Relaxed crystal structures

Cs2NpO4 (I4/mmm), relaxed in r2SCAN:
{"group": "I4/mmm", "cell": {"a": 4.376, "c": 14.939}, "sites": [["Cs", "4e", 0, 0, 0.3454], ["Np", "2a", 0, 0, 0], ["O", "4c", 0, 0.5, 0], ["O", "4e", 0, 0, 0.127]]}

CsPaO3 (Pm-3m), relaxed in HSE06:
{"group": "Pm-3m", "cell": {"a": 4.412}, "sites": [["Cs", "1b", 0.5, 0.5, 0.5], ["Pa", "1a", 0, 0, 0], ["O", "3d", 0.5, 0, 0]]}

Cs3PaO4 (P4/mmm), relaxed in r2SCAN:
{"group": "P4/mmm", "cell": {"a": 4.548, "c": 9.63}, "sites": [["Pa", "1a", 0, 0, 0], ["O", "2f", 0, 0.5, 0], ["O", "2g", 0, 0, 0.2174], ["Cs", "2h", 0.5, 0.5, 0.2139], ["Cs", "1b", 0, 0, 0.5]]}

Cs3PaO4 (I-4m2), relaxed in r2SCAN:
{"group": "I-4m2", "cell": {"a": 4.594, "c": 18.228}, "sites": [["Pa", "2a", 0, 0, 0], ["O", "4f", 0, 0.5, 0.0004], ["O", "4e", 0, 0, 0.1148], ["Cs", "4e", 0, 0, 0.3961], ["Cs", "2c", 0, 0.5, 0.25]]}

Cs3PaO4 (C2), relaxed in r2SCAN:
{"group": "C2", "cell": {"a": 6.432, "b": 6.476, "c": 9.435, "beta": 95.07}, "sites": [["Pa", "2a", 0, 0, 0], ["O", "4c", 0.2506, 0.2499, -0.0001], ["O", "4c", 0.0322, 0.0094, 0.2227], ["Cs", "4c", 0.524, -0.0089, 0.2152], ["Cs", "2b", 0, 0.8962, 0.5]]}

Cs3PaO4 (Pmm2), relaxed in r2SCAN:
{"group": "Pmm2", "cell": {"a": 4.592, "b": 9.34, "c": 4.541}, "sites": [["Pa", "1a", 0, 0, 0], ["O", "1a", 0, 0, 0.4993], ["O", "1c", 0.5, 0, 0.001], ["O", "2g", 0, 0.224, 0.9859], ["Cs", "2h", 0.5, 0.2159, 0.5136], ["Cs", "1b", 0, 0.5, 0.1918]]}

Cs4ThO4 (I4/mmm), relaxed in r2SCAN:
{"group": "I4/mmm", "cell": {"a": 4.935, "c": 16.728}, "sites": [["Th", "2a", 0, 0, 0], ["O", "4c", 0, 0.5, 0], ["O", "4e", 0, 0, 0.14], ["Cs", "4e", 0, 0, 0.4015], ["Cs", "4d", 0, 0.5, 0.25]]}

Cs3PaO4 (Amm2), relaxed in r2SCAN:
{"group": "Amm2", "cell": {"a": 4.662, "b": 4.498, "c": 18.474}, "sites": [["Cs", "2a", 0, 0, 0], ["Cs", "2a", 0, 0, 0.2136], ["Cs", "2b", 0.5, 0, 0.3553], ["Pa", "2b", 0.5, 0, 0.614], ["O", "2a", 0, 0, 0.6114], ["O", "2b", 0.5, 0, 0.1122], ["O", "2b", 0.5, 0, 0.5017], ["O", "2b", 0.5, 0, 0.7281]]}

Cs3PaO4 (Pmmm), relaxed in r2SCAN:
{"group": "Pmmm", "cell": {"a": 4.779, "b": 4.44, "c": 9.04}, "sites": [["Pa", "1a", 0, 0, 0], ["O", "1b", 0.5, 0, 0], ["O", "1e", 0, 0.5, 0], ["O", "2q", 0, 0, 0.2308], ["Cs", "2t", 0.5, 0.5, 0.2106], ["Cs", "1g", 0, 0.5, 0.5]]}

CsPaO3 (P63/mmc), relaxed in r2SCAN:
{"group": "P6_3/mmc", "cell": {"a": 6.562, "c": 10.833}, "sites": [["Cs", "2a", 0, 0, 0], ["Cs", "2c", "1/3", "2/3", 0.25], ["Pa", "4f", "1/3", "2/3", 0.6035], ["O", "6g", 0.5, 0, 0], ["O", "6h", 0.7986, 0.5972, 0.25]]}
